Relaxed structures: amorphous SiO2/HfO2 with an oxide layer of 75% La and 25% Cs

Each slab has the added oxide between SiO2 below and HfO2 above. Learned potentials melted, quenched and relaxed it. DFT then relaxed only its middle, for up to 12 steps.

A slab (Cs2Hf24La6O106Si24), relaxed in r2SCAN:
162
Lattice="10.5 0 0 0 10.5 0 0 0 30" pbc="T T F"
O 2.688 8.373 5.346
O 8.114 7.74 5.443
O 5.634 8.903 5.385
O 8.917 5.226 5.678
O 0.233 7.231 5.667
O 9.83 2.774 5.89
O 2.514 5.866 6.015
Si 4.132 8.754 6.047
O 7.098 3.295 6.094
Si 9.237 6.753 6.106
O 1.936 1.716 6.166
Si 1.753 7.309 6.193
Si 7.04 8.724 6.189
O 4.945 4.82 6.336
O 4.581 2.198 6.355
Si 8.638 3.799 6.391
O 7.721 10.191 6.409
Si 0.407 1.832 6.717
O 3.812 10.216 6.655
O 10.269 0.332 6.762
Si 5.612 3.394 6.759
Si 3.354 1.25 6.867
Si 3.883 5.871 6.911
O 4.424 7.41 6.935
Si 8.854 0.055 7.521
O 9.16 6.843 7.728
O 6.888 8.104 7.711
O 1.863 7.658 7.813
O 8.757 3.938 8.018
O 0.353 2.418 8.256
O 3.043 1.366 8.435
O 8.46 1.379 8.371
O 5.71 3.415 8.364
O 3.432 5.638 8.466
Si 8.254 7.881 8.583
O 9.001 9.326 8.566
Si 9.342 2.672 8.849
Si 2.546 6.866 9.091
O 5.832 5.521 9.735
O 3.637 7.921 9.777
Si 3.341 1.986 9.902
Si 5.481 3.937 9.87
O 7.825 7.341 10.029
O 3.889 3.55 10.13
O 4.686 1.165 10.263
O 1.565 6.438 10.296
O 9.212 2.545 10.472
O 2.049 1.899 10.819
Si 6.717 6.399 10.765
O 6.423 3.353 11.054
O 7.064 0.621 11.211
Si 4.274 8.132 11.267
Si 5.458 0.585 11.518
Si 8.427 1.468 11.535
O 5.608 7.26 11.572
O 0.641 8.613 11.573
O 4.832 9.592 11.68
O 7.506 5.445 11.767
Si 1.512 7.258 11.754
O 9.483 0.293 11.872
La 1.366 3.634 12.003
O 3.036 7.662 12.225
Si 7.145 4.021 12.566
Si 10.21 9.506 12.61
O 0.946 6.11 12.727
O 8.091 2.523 12.76
O 5.154 1.307 12.933
O 3.183 3.138 13.382
O 5.748 3.841 13.445
O 9.258 8.454 13.359
O 0.696 10.241 13.679
Si 4.702 2.651 13.761
O 0.212 3.099 13.909
O 8.06 4.646 13.895
Cs 6.881 9.501 14.493
La 10.166 6.588 14.616
Hf 8.989 3.273 14.934
O 4.609 2.238 15.335
Si 0.682 9.903 15.287
La 2.086 2.739 15.503
O 0.908 8.313 15.479
O 1.153 4.98 15.946
O 9.651 10.19 15.864
O 1.673 0.475 15.978
O 7.812 1.961 15.983
O 8.987 4.982 16.212
Cs 3.515 8.147 16.58
O 10.283 2.705 16.692
Hf 9.189 0.979 17.207
O 4.649 5.243 17.286
O 6.882 7.99 17.275
La 5.685 1.64 17.42
Hf 0.052 4.604 17.546
La 6.912 5.643 17.511
O 2.932 3.003 18.01
O 7.687 0.19 18.237
O 5.107 10.066 18.43
O 1.578 5.691 18.52
O 6.754 3.309 18.581
Hf 3.483 4.872 18.747
O 10.447 0.733 18.789
O 9.029 5.307 18.844
O 2.606 10.481 18.794
Hf 6.732 9.029 18.932
Hf 1.738 1.726 19.025
O 0.308 3.281 19.229
O 3.627 6.98 19.351
O 6.792 6.942 19.631
O 10.403 7.793 19.649
O 5.034 1.631 20.108
O 5.082 4.836 20.11
Hf 3.95 10.367 20.234
Hf 1.602 6.769 20.265
Hf 8.806 6.803 20.39
Hf 6.207 3.16 20.461
Hf 9.421 3.85 20.515
O 5.296 8.835 20.629
La 10.469 9.885 20.592
Hf 5.011 6.844 20.704
O 8.192 8.758 20.791
O 2.317 1.475 20.878
O 7.987 2.209 20.882
O 7.751 5.01 21.024
O 2.659 5.257 20.988
O 10.443 5.514 20.967
O 2.274 8.715 20.965
O 3.94 3.477 22.57
O 9.191 3.469 22.572
O 3.946 6.969 22.57
O 9.195 6.972 22.569
O 3.945 10.467 22.572
O 9.194 10.469 22.571
O 1.415 3.47 22.767
O 6.665 3.471 22.766
O 1.421 6.972 22.761
O 6.67 6.972 22.769
O 1.418 10.471 22.767
O 6.668 10.469 22.763
Hf 2.531 1.721 23.056
Hf 7.782 1.721 23.056
Hf 2.533 5.221 23.054
Hf 7.782 5.221 23.055
Hf 2.537 8.722 23.055
Hf 7.786 8.721 23.057
Hf 5.194 3.471 24.153
Hf 10.445 3.469 24.156
Hf 5.199 6.97 24.155
Hf 10.452 6.97 24.151
Hf 5.202 10.469 24.154
Hf 10.449 10.468 24.155
O 3.905 1.726 24.524
O 9.154 1.721 24.529
O 3.902 5.224 24.53
O 9.155 5.223 24.526
O 3.91 8.72 24.53
O 9.161 8.722 24.529
O 1.095 1.719 24.583
O 6.345 1.719 24.579
O 1.095 5.221 24.577
O 6.344 5.219 24.58
O 1.101 8.719 24.578
O 6.351 8.722 24.581

A slab (Cs2Hf24La6O106Si24), relaxed in r2SCAN:
162
Lattice="10.5 0 0 0 10.5 0 0 0 30" pbc="T T F"
O 8.064 9.692 5.266
O 6.904 7.275 5.508
O 8.141 2.042 5.708
O 1.685 6.778 5.777
O 9.667 7.594 5.782
O 1.143 9.414 5.771
O 4.306 6.373 5.904
Si 8.178 8.204 5.972
O 1.596 1.596 6.085
O 2.412 4.269 6.145
Si 8.206 0.493 6.261
Si 0.683 7.931 6.305
Si 2.838 5.842 6.431
O 10.346 3.455 6.46
Si 5.647 7.048 6.56
Si 0.858 0.258 6.653
Si 1.409 3.101 6.718
O 9.749 0.4 6.775
Si 8.802 3.103 6.784
O 8.108 4.556 6.959
O 5.395 8.51 7.289
O 6.993 0.261 7.356
O 7.948 8.412 7.592
O 6.148 6.028 7.708
O 0.767 7.976 7.936
O 2.857 6.079 8.025
Si 6.639 9.309 8.025
O 8.52 2.298 8.181
O 1.36 10.481 8.176
O 1.627 2.932 8.305
Si 7.375 5.182 8.276
Si 0.899 9.18 9.026
O 6.852 3.969 9.21
O 8.128 6.304 9.259
Si 7.609 2.55 9.541
Si 3.09 5.44 9.485
O 3.47 3.862 9.645
O 6.772 8.864 9.621
Si 2.275 2.756 9.751
O 6.554 1.454 9.929
O 10.149 9.759 9.869
O 2.053 8.704 10.041
O 4.407 6.142 10.073
Si 7.684 7.53 10.238
O 2.65 1.32 10.382
O 1.723 5.701 10.361
O 8.701 2.879 10.708
O 1.271 3.246 10.921
O 8.918 8.061 11.153
O 4.396 8.443 11.175
Si 5.006 6.938 11.315
O 6.597 6.959 11.318
Si 9.403 9.663 11.32
Si 2.784 8.687 11.446
Si 1.146 4.718 11.546
La 5.91 0.064 11.667
O 8.127 10.484 11.705
Si 2.864 1.134 12.023
O 10.107 4.744 12.018
Si 9.08 3.418 12.162
O 4.325 1.649 12.307
O 2.843 10.033 12.265
O 2.162 7.546 12.398
O 0.002 10.085 12.488
O 4.432 6.352 12.706
O 2.13 4.976 12.826
O 9.797 2.222 13.049
O 1.755 1.588 13.128
O 7.924 3.894 13.132
Si 2.884 6.355 13.262
Cs 5.348 3.82 13.437
Si 0.255 0.939 13.452
O 5.729 10.007 13.964
Cs 10.435 8.026 14.501
O 7.699 8.053 14.729
O 2.878 6.665 14.807
O 0.134 0.571 15.036
Si 6.835 9.4 14.959
La 8.691 3.981 15.379
O 7.763 0.172 15.458
O 6.676 5.492 15.694
O 0.699 4.451 15.879
O 6.651 2.914 16.235
O 6.028 8.923 16.386
O 3.932 3.209 16.463
Hf 7.337 7.125 16.576
La 3.731 7.895 16.59
La 1.556 2.311 16.661
O 9.555 2.385 16.732
O 9.138 6.145 16.691
La 5.508 0.997 16.766
Hf 9.095 0.495 16.932
Hf 5.448 4.353 16.899
O 3.218 10.155 17.11
O 9.01 8.856 17.291
Hf 0.459 5.555 17.449
O 5.267 6.432 17.643
O 2.123 6.638 17.775
O 0.336 0.486 18.195
O 7.531 0.716 18.15
O 1.056 3.913 18.5
O 5.806 3.762 18.745
O 7.329 7.216 18.693
O 2.923 1.813 18.769
Hf 3.169 10.368 19.048
O 5.11 0.267 19.067
O 0.132 7.033 19.144
Hf 9.031 8.089 19.065
O 3.76 8.319 19.245
O 8.942 4.668 19.323
Hf 5.477 7.088 19.687
Hf 2.121 7.122 19.848
Hf 6.913 0.227 20.018
O 3.79 5.893 19.99
Hf 10.456 0.543 20.102
La 3.557 3.581 20.066
Hf 7.347 3.78 20.071
O 8.875 9.779 20.075
O 9.123 2.168 20.178
Hf 10.497 3.779 20.162
O 1.398 9.356 20.302
O 6.279 8.882 20.58
O 1.163 2.122 20.678
O 6.373 2.066 20.689
O 1.23 5.369 20.694
O 6.42 5.486 20.653
O 2.558 0.289 22.26
O 7.808 0.295 22.268
O 2.558 3.795 22.261
O 7.814 3.792 22.269
O 2.562 7.291 22.261
O 7.813 7.285 22.266
O 0.028 0.292 22.452
O 5.282 0.294 22.463
O 0.034 3.796 22.465
O 5.284 3.791 22.454
O 0.035 7.295 22.457
O 5.286 7.291 22.462
Hf 1.144 2.042 22.741
Hf 1.149 5.546 22.746
Hf 6.4 5.541 22.749
Hf 1.148 9.045 22.742
Hf 6.396 9.043 22.749
Hf 6.398 2.044 22.752
Hf 3.807 0.291 23.847
Hf 9.062 0.291 23.849
Hf 3.81 3.791 23.845
Hf 3.81 7.291 23.848
Hf 9.062 3.793 23.855
Hf 9.063 7.292 23.85
O 2.511 2.042 24.213
O 7.764 2.046 24.228
O 2.513 5.547 24.223
O 7.765 5.542 24.227
O 2.515 9.044 24.218
O 7.767 9.041 24.219
O 4.953 2.046 24.273
O 10.206 2.037 24.269
O 4.955 5.537 24.268
O 10.208 5.547 24.274
O 4.956 9.041 24.273
O 10.209 9.044 24.27

A slab (Cs2Hf24La6O106Si24), relaxed in r2SCAN:
162
Lattice="10.5 0 0 0 10.5 0 0 0 30" pbc="T T F"
O 3.106 8.949 5.285
O 0.48 10.253 5.314
O 5.95 8.423 5.436
O 4.925 0.256 5.765
O 8.492 9.428 5.872
O 8.967 1.576 6.014
Si 4.584 9.181 5.963
Si 1.683 9.349 6.008
O 7.892 6.78 6.111
Si 9.61 0.079 6.192
Si 7.364 8.308 6.28
O 0.907 7.991 6.401
O 6.48 2.259 6.528
O 8.209 4.13 6.704
O 10.202 5.732 6.824
Si 8.014 2.541 6.936
Si 5.309 1.259 6.969
Si 8.597 5.654 7.055
O 3.987 2.076 7.338
O 2.145 10.183 7.32
Si 0.682 6.831 7.479
O 4.511 8.769 7.557
O 10.131 0.107 7.75
O 2.105 6.207 7.851
O 7.072 8.589 7.863
O 5.833 0.377 8.232
Si 1.116 0.447 8.313
O 1.533 2.036 8.298
O 8.243 2.182 8.508
Si 3.064 2.583 8.536
Si 5.747 9.278 8.502
O 3.358 4.165 8.604
O 8.265 6.064 8.605
O 0.012 7.313 8.884
Si 2.675 5.5 9.171
O 3.997 6.365 9.725
Si 9.173 6.89 9.694
O 1.157 10.231 9.752
Si 7.568 1.773 9.943
O 3.542 1.903 9.94
O 5.788 8.656 10.03
O 7.555 0.12 10.095
O 3.29 8.801 10.133
O 6.073 2.357 10.233
O 1.613 5.364 10.342
O 8.318 8.081 10.384
Si 4.318 7.678 10.631
Si 7.311 9.224 10.835
Si 1.917 9.301 10.855
O 9.714 6.052 10.969
Si 4.678 1.96 11.116
O 8.509 2.397 11.124
O 1.123 7.889 11.239
Si 0.791 6.295 11.42
O 5.005 0.446 11.692
Cs 6.645 4.911 11.859
O 4.712 7.384 12.106
O 9.333 0.184 12.223
O 2.217 10.111 12.167
O 4.33 2.883 12.359
O 6.866 9.291 12.368
Si 8.601 1.542 12.536
Si 6.023 0.139 12.924
O 1.108 5.727 12.86
O 7.05 1.383 13.021
La 0.558 10.313 13.68
O 9.284 2.307 13.799
O 0.379 8.076 14.373
O 5.489 10.277 14.374
La 5.124 7.853 14.491
O 8.51 4.593 14.622
O 6.077 5.683 14.629
La 3.28 2.622 14.7
Hf 1.43 6.344 14.739
O 3.119 7.172 15.047
O 1.713 1.214 15.088
Si 8.841 3.085 15.187
Si 7.493 5.62 15.369
O 9.306 10.192 15.422
O 8.045 7.166 15.476
O 1.93 4.512 15.565
Hf 9.734 8.319 15.995
O 7.598 2.559 16.113
O 10.101 3.079 16.179
O 0.179 6.314 16.402
La 7.177 0.123 16.56
O 4.372 2.203 16.684
O 5.807 8.32 16.818
O 7.401 5.258 16.965
Cs 4.292 5.22 17.102
Hf 0.651 4.483 17.238
La 0.642 0.885 17.265
O 0.536 9.014 17.309
O 8.391 8.915 17.575
Hf 7.313 7.248 17.726
O 2.982 0.178 17.838
O 1.704 2.829 17.924
Si 4.078 1.347 18.027
O 8.768 1.3 18.25
Hf 7.718 3.263 18.29
O 5.558 0.568 18.396
O 9.427 4.237 18.678
O 1.839 5.084 18.811
O 6.035 4.115 18.931
O 9.029 6.881 18.929
La 4.159 8.722 18.907
O 2.018 7.865 19.163
Hf 0.053 8.294 19.166
O 6.184 7.023 19.257
O 3.843 2.105 19.476
Hf 2.039 3.131 19.897
O 0.459 1.942 20.147
O 7.444 2.27 20.146
O 10.267 9.856 20.239
Hf 9.155 1.037 20.309
Hf 5.579 5.474 20.371
Hf 9.416 5.532 20.38
O 4.058 6.924 20.438
Hf 5.84 0.891 20.476
Hf 2.197 6.257 20.451
O 3.694 4.474 20.821
O 0.285 7.033 20.75
O 4.38 10.006 20.776
O 7.421 10.231 20.79
O 0.659 4.518 20.918
O 7.543 4.988 20.913
O 2.226 0.664 22.506
O 5.727 0.663 22.51
O 9.227 0.664 22.51
O 2.228 5.915 22.515
O 5.728 5.911 22.513
O 9.231 5.915 22.512
O 2.231 3.388 22.705
O 5.73 3.385 22.706
O 9.231 3.388 22.71
O 2.231 8.636 22.708
O 5.731 8.635 22.704
O 9.229 8.636 22.706
Hf 0.48 4.503 22.997
Hf 3.981 4.502 22.995
Hf 7.48 4.5 22.994
Hf 3.981 9.749 22.99
Hf 0.479 9.751 22.991
Hf 7.481 9.751 22.993
Hf 2.23 1.913 24.092
Hf 5.729 1.913 24.096
Hf 9.23 1.913 24.096
Hf 2.229 7.165 24.1
Hf 5.729 7.164 24.096
Hf 9.229 7.164 24.097
O 0.479 0.618 24.463
O 3.979 0.617 24.461
O 7.481 0.617 24.467
O 0.482 3.058 24.52
O 3.98 3.059 24.52
O 7.478 3.058 24.522
O 0.479 5.869 24.471
O 3.981 5.868 24.468
O 7.48 5.868 24.466
O 0.479 8.312 24.52
O 3.981 8.31 24.52
O 7.478 8.309 24.521

A slab (Cs2Hf24La6O106Si24), relaxed in r2SCAN:
162
Lattice="10.5 0 0 0 10.5 0 0 0 30" pbc="T T F"
O 5.563 3.87 5.453
O 8.309 4.967 5.467
O 2.836 3.386 5.687
O 0.028 6.51 5.726
O 0.514 9.245 5.842
O 0.252 3.848 5.95
O 1.137 1.319 6.144
Si 7.028 4.199 6.154
Si 9.777 5.136 6.189
O 6.629 0.207 6.347
Si 4.324 3.213 6.329
O 9.182 0.542 6.366
O 7.637 2.713 6.363
Si 1.472 2.885 6.423
O 4.456 1.588 6.457
O 4.326 9.26 6.506
Si 0.607 7.782 6.556
Si 0.201 0.11 6.677
Si 5.103 0.162 6.899
Si 7.81 1.194 6.862
O 2.194 7.564 6.874
O 6.644 5.121 7.449
Si 3.623 8.075 7.445
O 4.559 6.758 7.659
O 4.365 4.037 7.751
O 9.522 5.233 7.776
O 10.154 7.907 7.88
O 1.792 2.909 8.015
Si 5.218 5.362 8.218
O 0.399 10.289 8.299
O 5.194 0.178 8.507
O 7.838 1.337 8.464
O 3.38 8.829 8.871
Si 10.381 8.952 9.112
Si 9.418 4.757 9.274
O 8.203 3.748 9.393
Si 1.767 3.532 9.535
O 8.792 9.36 9.518
Si 4.771 9.486 9.51
O 6.154 8.565 9.726
Si 7.793 2.257 9.802
O 0.259 4.072 9.799
O 5.274 5.389 9.813
O 2.711 4.83 9.863
O 9.09 6.095 10.095
O 6.284 2.419 10.34
O 0.319 8.166 10.48
Si 7.559 8.999 10.502
O 2.021 2.341 10.611
Si 4.017 5.071 10.853
O 4.33 10.079 10.934
O 8.697 1.797 11.061
Si 9.677 7.125 11.152
O 4.243 3.554 11.44
O 6.98 10.171 11.479
O 8.309 7.954 11.577
Si 5.67 2.869 11.761
O 4.077 6.155 12.004
Si 5.435 10.354 12.09
Si 1.721 2.453 12.227
O 10.414 6.324 12.332
O 5.395 1.419 12.527
O 0.325 1.652 12.475
Si 9.288 2.168 12.545
O 1.456 4.073 12.508
O 9.359 3.833 12.73
O 6.301 3.788 12.908
Cs 2.435 8.301 12.973
Si 0.125 4.84 13.051
O 2.73 1.852 13.297
O 5.277 9.338 13.286
O 8.599 1.546 13.844
La 6.028 6.167 13.753
La 7.337 9.827 14.444
La 4.427 2.691 14.547
O 0.191 5.094 14.614
O 7.206 7.712 14.829
O 4.321 5.401 15.253
O 5.58 0.914 15.477
La 9.078 3.546 15.726
O 7.045 4.939 15.658
Cs 1.001 0.019 16.117
La 1.837 5.399 16.433
O 1.053 7.449 16.59
O 0.549 3.168 16.701
O 7.462 10.205 16.72
Si 6.488 0.996 16.818
O 7.37 2.377 16.811
O 4.273 3.193 16.768
Hf 5.513 4.861 16.83
O 5.446 6.42 18.064
La 7.701 7.973 18.055
O 5.76 1.217 18.273
O 9.579 6.544 18.29
O 2.324 1.438 18.423
O 9.715 9.241 18.364
O 9.391 1.45 18.522
O 2.355 3.98 18.549
O 9.221 3.952 18.49
O 2.532 6.54 18.462
O 2.458 9.133 18.531
O 5.621 9.061 18.508
O 5.943 3.869 18.628
Hf 0.682 7.808 18.607
Hf 3.985 2.589 18.798
Hf 0.594 2.654 18.768
Hf 7.711 2.617 18.95
Hf 4.061 7.87 18.956
O 7.54 6.378 19.936
Hf 2.332 0.018 20.04
Hf 9.363 5.369 19.976
Hf 5.885 10.38 20.044
Hf 9.424 10.442 19.997
Hf 2.373 5.279 20.109
Hf 5.896 5.296 20.125
O 4.152 1.106 20.194
O 7.544 1.135 20.243
O 0.666 6.427 20.219
O 0.64 1.154 20.256
O 0.583 3.897 20.441
O 4.19 6.426 20.394
O 7.661 9.157 20.367
O 4.095 3.845 20.463
O 0.657 9.123 20.479
O 7.636 3.903 20.555
O 4.109 9.106 20.561
O 2.381 5.016 22.171
O 5.88 5.015 22.171
O 9.383 5.02 22.177
O 2.372 10.265 22.158
O 5.877 10.263 22.157
O 9.375 10.267 22.158
O 2.376 2.489 22.363
O 5.879 2.488 22.36
O 9.378 2.492 22.366
O 2.381 7.736 22.355
O 5.879 7.734 22.356
O 9.38 7.739 22.363
Hf 0.63 8.854 22.64
Hf 4.129 8.852 22.637
Hf 7.628 8.852 22.642
Hf 0.629 3.607 22.659
Hf 4.128 3.604 22.651
Hf 7.628 3.606 22.657
Hf 2.375 1.014 23.746
Hf 5.877 1.014 23.744
Hf 9.375 1.014 23.747
Hf 2.382 6.269 23.753
Hf 5.879 6.268 23.754
Hf 9.382 6.271 23.76
O 0.637 4.973 24.134
O 4.132 4.972 24.126
O 7.63 4.973 24.131
O 0.624 10.219 24.115
O 4.127 10.221 24.109
O 7.625 10.219 24.114
O 0.626 2.16 24.18
O 4.126 2.162 24.175
O 7.625 2.161 24.179
O 0.633 7.417 24.173
O 4.13 7.417 24.174
O 7.628 7.416 24.175

A slab (Cs2Hf24La6O106Si24), relaxed in r2SCAN:
162
Lattice="10.5 0 0 0 10.5 0 0 0 30" pbc="T T F"
O 8.124 0.929 5.36
O 7.974 6.078 5.504
O 0.269 1.223 5.632
O 9.106 3.44 5.561
O 7.489 8.835 5.577
O 5.513 0.102 5.673
Si 9.298 1.867 5.998
Si 7.098 10.354 6.022
O 2.879 0.58 6.172
O 4.642 2.486 6.265
Si 8.251 4.642 6.283
O 5.643 7.14 6.297
Si 7.268 7.373 6.258
O 1.047 9.253 6.437
O 6.774 4.021 6.482
O 4.247 4.987 6.519
Si 1.318 0.357 6.553
Si 4.408 0.924 6.557
O 2.831 7.26 6.616
Si 4.265 6.544 6.939
Si 5.257 3.793 6.951
Si 1.547 7.996 7.343
O 7.22 0.104 7.634
O 9.171 1.807 7.618
O 0.276 7.023 7.626
O 9.016 5.047 7.672
O 8.074 7.434 7.691
O 4.71 0.629 8.147
O 1.049 0.831 8.089
Si 9.333 6.546 8.246
O 5.75 8.758 8.45
O 5.366 3.629 8.564
O 4.401 6.579 8.561
Si 6.03 10.327 8.687
Si 10.263 1.562 8.771
O 2.059 8.61 8.751
O 2.837 3.448 9.124
O 0.194 2.98 9.431
Si 5.261 7.606 9.485
Si 4.312 3.727 9.797
O 9.85 0.464 9.859
O 9.171 6.645 9.854
O 6.181 0.372 10.203
Si 1.635 3.078 10.161
O 6.542 7.006 10.255
Si 2.534 8.265 10.257
O 8.206 9.067 10.429
O 4.157 8.234 10.492
O 2.008 6.802 10.715
O 4.87 2.628 10.831
O 4.026 5.024 10.774
Si 8.045 7.485 10.771
O 1.887 1.66 10.867
Si 9.192 10.187 11.12
O 1.957 9.455 11.152
Si 5.32 1.169 11.34
O 1.537 4.267 11.259
Si 2.608 5.5 11.493
O 4.009 0.332 11.709
Si 2.386 0.395 11.754
O 8.442 0.972 11.794
Cs 8.686 4.238 11.78
O 8.226 7.131 12.307
O 9.992 9.486 12.305
O 6.129 1.359 12.724
O 2.705 5.796 13.058
O 1.87 0.531 13.236
Si 7.662 1.031 13.214
O 8.3 2.275 14.032
La 9.146 8.35 14.146
O 7.753 10.211 14.122
Cs 3.621 8.812 14.18
La 0.546 1.976 14.337
O 0.189 4.324 14.347
O 2.662 3.14 14.594
Hf 2.242 5.035 14.905
O 8.671 6.06 15.16
Si 9.936 5.126 15.599
O 3.772 6.21 15.628
O 0.753 6.074 15.945
O 5.594 0.412 16.04
O 1.972 0.656 16.139
O 0.081 9.065 16.148
O 9.926 1.036 16.208
La 7.688 1.81 16.274
La 3.899 2.115 16.251
La 6.544 5.857 16.397
O 5.968 3.48 16.644
Si 0.609 0.011 16.706
O 9.358 4.011 16.655
O 7.216 8.155 16.659
O 2.608 4.303 17.049
Hf 5.854 9.496 17.334
Hf 3.282 6.27 17.577
O 4.401 8.006 17.638
O 4.833 5.381 18.231
La 9.149 8.79 18.192
O 0.538 10.322 18.34
O 7.401 10.435 18.278
O 7.629 5.231 18.431
O 0.473 2.498 18.548
O 7.651 2.581 18.547
O 4.036 2.667 18.633
O 0.58 5.074 18.59
O 4.375 10.28 18.579
Hf 9.36 3.785 18.824
Hf 5.89 3.696 18.876
Hf 2.118 3.547 18.954
O 2.455 7.229 19.329
O 6.114 7.635 19.733
O 9.441 7.249 19.772
Hf 4.18 8.527 19.757
Hf 0.4 0.99 20.049
Hf 7.565 0.984 20.099
Hf 4.119 1.062 20.148
Hf 0.737 6.244 20.14
Hf 7.49 6.302 20.175
O 2.24 1.912 20.26
O 5.874 2.128 20.275
O 9.285 2.159 20.299
O 9.298 10.114 20.438
O 2.197 4.738 20.535
O 6.166 4.787 20.551
O 9.393 4.857 20.556
O 2.778 9.817 20.563
O 5.746 10.074 20.623
O 0.65 0.738 22.202
O 4.149 0.746 22.198
O 7.65 0.746 22.2
O 0.653 5.988 22.205
O 4.15 5.997 22.203
O 7.649 5.998 22.206
O 0.652 3.463 22.396
O 4.151 3.471 22.399
O 7.654 3.472 22.393
O 0.65 8.712 22.387
O 4.151 8.719 22.4
O 7.649 8.719 22.399
Hf 2.4 4.584 22.688
Hf 5.902 4.588 22.684
Hf 9.404 4.586 22.687
Hf 2.399 9.833 22.68
Hf 5.9 9.836 22.686
Hf 9.401 9.835 22.681
Hf 0.65 1.995 23.787
Hf 4.149 1.998 23.784
Hf 7.651 2.002 23.783
Hf 0.65 7.25 23.785
Hf 4.15 7.248 23.789
Hf 7.65 7.251 23.79
O 2.399 0.703 24.152
O 5.897 0.708 24.155
O 9.399 0.705 24.154
O 2.398 3.145 24.216
O 5.903 3.148 24.208
O 9.401 3.147 24.213
O 2.403 5.955 24.159
O 5.898 5.957 24.158
O 9.401 5.957 24.158
O 2.395 8.397 24.211
O 5.901 8.399 24.217
O 9.404 8.399 24.209

A slab (Cs2Hf24La6O106Si24), relaxed in r2SCAN:
162
Lattice="10.5 0 0 0 10.5 0 0 0 30" pbc="T T F"
O 7.371 4.934 5.429
O 4.651 5.591 5.401
O 2.756 3.813 5.637
O 6.246 7.569 5.616
O 1.428 1.684 5.676
O 9.384 2.866 5.671
O 9.777 0.232 5.941
Si 6.162 5.963 5.918
O 4.251 1.66 6.103
Si 10.389 1.69 6.245
Si 3.29 5.213 6.22
O 2.093 6.323 6.232
O 6.211 10.37 6.242
Si 2.782 2.344 6.325
O 6.855 2.518 6.281
Si 8.045 3.649 6.257
O 8.3 8.687 6.389
O 0.492 8.458 6.579
Si 6.706 8.83 6.562
Si 5.757 1.38 6.716
Si 9.676 9.382 6.824
Si 1.117 7.121 7.271
O 6.214 5.723 7.524
O 8.59 4.231 7.697
O 3.717 4.89 7.75
O 10.267 6.33 7.756
O 10.495 1.789 7.876
O 2.528 2.356 7.944
O 6.161 8.542 8.059
O 5.701 1.542 8.329
O 9.468 9.701 8.395
Si 9.78 4.975 8.523
O 2.06 7.514 8.542
O 0.676 4.146 8.561
Si 5.046 5.304 8.555
Si 1.121 2.605 8.718
O 3.9 9.332 9.193
Si 5.136 8.341 9.279
O 5.525 4.006 9.425
O 4.805 6.701 9.403
Si 10.346 0.031 9.564
Si 6.023 2.442 9.698
O 0.986 1.343 9.789
O 9.278 5.196 10.018
O 1.027 9.487 10.012
O 7.604 2.354 10.094
Si 1.586 7.95 10.075
O 9.236 0.409 10.643
La 3.193 0.504 10.609
O 0.305 7.132 10.632
O 6.008 8.845 10.613
O 5.155 1.796 10.899
Si 10.237 5.747 11.22
Si 8.612 1.8 11.278
O 7.051 6.59 11.343
O 2.663 7.91 11.264
O 9.904 2.789 11.507
O 0.998 4.789 11.518
O 2.215 2.465 11.622
Si 6.279 7.904 11.878
Si 0.906 3.231 12.12
O 7.277 4.053 12.481
Si 7.599 5.58 12.478
O 9.253 5.826 12.519
O 4.868 7.43 12.495
Cs 4.13 4.471 12.621
O 7.963 1.464 12.697
Si 3.444 8.226 12.698
O 3.734 9.841 12.661
O 7.102 8.609 13.14
La 5.777 0.86 13.279
O 0.715 3.291 13.7
O 6.981 6.144 13.911
O 2.814 7.591 14.008
La 9.031 3.574 14.231
O 4.588 2.241 14.536
Si 7.14 7.654 14.531
Cs 1.591 0.137 15.202
O 6.553 0.78 15.442
O 8.502 7.58 15.388
O 5.878 8.152 15.429
O 9.672 2.191 15.886
O 9.621 5.19 15.917
La 3.763 6.648 16.016
Hf 5.026 2.287 16.457
O 4.062 4.197 16.539
Si 8.739 6.403 16.559
O 6.939 3.139 16.706
Hf 8.104 1.398 16.775
Hf 6.088 9.72 16.837
O 4.232 0.29 16.884
O 2.848 8.268 17.046
O 8.093 9.855 16.997
O 7.299 5.865 17.056
La 0.281 3.877 17.67
O 9.476 7.014 17.866
O 6.328 0.973 18
O 2.013 5.677 18.099
O 9.149 1.511 18.437
O 2.37 2.777 18.411
O 5.42 8.778 18.441
Hf 3.368 9.534 18.436
Hf 6.787 4.434 18.453
O 5.167 5.855 18.491
O 1.632 10.497 18.475
Hf 3.543 4.409 18.587
O 5.09 3.085 18.68
O 8.846 4.417 18.87
La 9.231 9.535 19.115
Hf 1.749 1.431 19.85
Hf 9.028 6.384 19.808
O 7.573 7.95 19.79
Hf 5.771 1.466 19.876
O 0.391 2.968 19.941
Hf 1.815 6.774 19.92
Hf 5.656 7.252 19.872
O 0.17 7.917 19.923
O 3.467 8.028 19.879
O 3.773 0.584 20.124
O 7.119 2.968 20.052
Hf 9.047 2.356 20.199
O 7.048 5.6 20.291
O 7.309 0.317 20.427
O 3.41 5.294 20.407
O 0.245 5.477 20.434
O 0.025 0.48 20.485
O 1.929 1.466 22.029
O 5.424 1.465 22.023
O 8.933 1.468 22.021
O 1.93 6.715 22.026
O 5.427 6.716 22.026
O 8.93 6.719 22.023
O 1.928 4.193 22.219
O 5.425 4.194 22.215
O 8.927 4.196 22.216
O 1.93 9.441 22.217
O 5.426 9.444 22.221
O 8.929 9.448 22.218
Hf 0.181 0.064 22.51
Hf 3.677 0.062 22.515
Hf 7.177 0.061 22.509
Hf 0.177 5.313 22.509
Hf 3.676 5.314 22.511
Hf 7.176 5.313 22.509
Hf 1.927 2.728 23.611
Hf 5.425 2.727 23.605
Hf 8.927 2.726 23.604
Hf 1.928 7.978 23.609
Hf 5.427 7.977 23.61
Hf 8.928 7.98 23.606
O 0.177 1.438 23.981
O 3.678 1.439 23.983
O 7.178 1.438 23.974
O 0.175 3.879 24.035
O 3.677 3.88 24.037
O 7.174 3.877 24.03
O 0.178 6.69 23.977
O 3.677 6.688 23.981
O 7.179 6.688 23.978
O 0.178 9.131 24.035
O 3.676 9.129 24.041
O 7.178 9.129 24.034
